Relaxed structures from a DFT study of S at the Σ3 (111)[1-10] symmetric tilt grain boundary in bcc Mo

They can include metastable forms and reference structures, such as a clean host or a free molecule. Learned potentials proposed many of the starting structures, and made any amorphous part.

A bicrystal and its third vector (Mo120S), relaxed in r2SCAN:
121
Lattice="8.9117 0 0.0011 4.4559 7.7178 -0.0012 0.0033 -0.0063 28.0058" pbc="T T T"
Mo 3.345 1.932 0.005
Mo 7.795 1.932 0.005
Mo 5.569 5.786 0.005
Mo 10.025 5.789 0.005
Mo 1.116 0.637 1.227
Mo 5.572 0.637 1.227
Mo 3.344 4.496 1.227
Mo 7.8 4.496 1.227
Mo 5.572 3.21 1.933
Mo 10.027 3.208 1.924
Mo 7.798 7.069 1.923
Mo 12.258 7.07 1.925
Mo 3.345 1.924 2.868
Mo 7.799 1.924 2.868
Mo 5.572 5.781 2.868
Mo 10.028 5.782 2.87
Mo 1.116 0.638 3.79
Mo 5.57 0.637 3.794
Mo 3.343 4.496 3.794
Mo 7.8 4.497 3.794
Mo 5.572 3.21 4.688
Mo 10.028 3.211 4.685
Mo 7.8 7.069 4.685
Mo 12.254 7.068 4.685
Mo 3.345 1.925 5.585
Mo 7.797 1.925 5.584
Mo 5.572 5.78 5.584
Mo 10.027 5.783 5.583
Mo 1.115 0.637 6.509
Mo 5.572 0.636 6.517
Mo 3.342 4.498 6.517
Mo 7.8 4.497 6.517
Mo 5.571 3.21 7.426
Mo 10.026 3.219 7.418
Mo 7.806 7.064 7.418
Mo 12.248 7.066 7.416
Mo 3.347 1.927 8.34
Mo 7.796 1.927 8.34
Mo 5.572 5.779 8.34
Mo 10.028 5.783 8.353
Mo 1.12 0.641 9.172
Mo 5.57 0.634 9.256
Mo 3.339 4.498 9.256
Mo 7.8 4.498 9.254
Mo 5.566 3.208 10.149
Mo 10.027 3.217 10.141
Mo 7.804 7.067 10.14
Mo 12.255 7.07 10.139
Mo 3.364 1.937 11.064
Mo 7.771 1.937 11.055
Mo 5.568 5.753 11.056
Mo 10.024 5.781 11.101
Mo 1.141 0.652 11.821
Mo 5.567 0.641 12.031
Mo 3.343 4.492 12.031
Mo 7.789 4.491 12.031
Mo 12.203 7.04 12.735
Mo 5.561 3.206 12.77
Mo 10.027 3.247 12.758
Mo 7.832 7.052 12.758
S 0.805 0.464 14.009
Mo 3.292 1.893 14.009
Mo 7.774 1.957 14.009
Mo 5.588 5.75 14.009
Mo 10.016 5.775 14.01
Mo 5.563 3.204 15.247
Mo 10.029 3.245 15.259
Mo 7.833 7.049 15.259
Mo 12.204 7.038 15.282
Mo 5.568 0.638 15.987
Mo 3.344 4.49 15.987
Mo 7.79 4.489 15.987
Mo 1.142 0.649 16.197
Mo 10.025 5.779 16.917
Mo 3.366 1.934 16.953
Mo 7.772 1.935 16.962
Mo 5.569 5.75 16.962
Mo 5.568 3.206 17.868
Mo 10.028 3.214 17.877
Mo 7.806 7.064 17.877
Mo 12.256 7.067 17.878
Mo 1.121 0.638 18.846
Mo 5.571 0.632 18.761
Mo 3.34 4.496 18.761
Mo 7.801 4.495 18.763
Mo 3.348 1.924 19.677
Mo 7.797 1.925 19.677
Mo 5.573 5.777 19.677
Mo 10.029 5.781 19.665
Mo 5.572 3.208 20.591
Mo 10.027 3.217 20.6
Mo 7.807 7.062 20.6
Mo 12.25 7.064 20.601
Mo 1.116 0.636 21.508
Mo 5.573 0.634 21.5
Mo 3.343 4.496 21.5
Mo 7.801 4.495 21.5
Mo 3.346 1.923 22.432
Mo 7.798 1.924 22.433
Mo 5.573 5.779 22.433
Mo 10.028 5.781 22.434
Mo 5.572 3.209 23.33
Mo 10.028 3.21 23.332
Mo 7.801 7.068 23.332
Mo 12.255 7.067 23.333
Mo 1.117 0.636 24.227
Mo 5.571 0.636 24.223
Mo 3.344 4.494 24.224
Mo 7.801 4.496 24.223
Mo 3.345 1.924 25.149
Mo 7.799 1.924 25.15
Mo 5.572 5.781 25.149
Mo 10.028 5.782 25.147
Mo 5.572 3.209 26.084
Mo 10.028 3.208 26.094
Mo 7.799 7.069 26.094
Mo 12.258 7.069 26.092
Mo 1.116 0.637 26.791
Mo 5.572 0.637 26.791
Mo 3.345 4.496 26.791
Mo 7.8 4.496 26.791
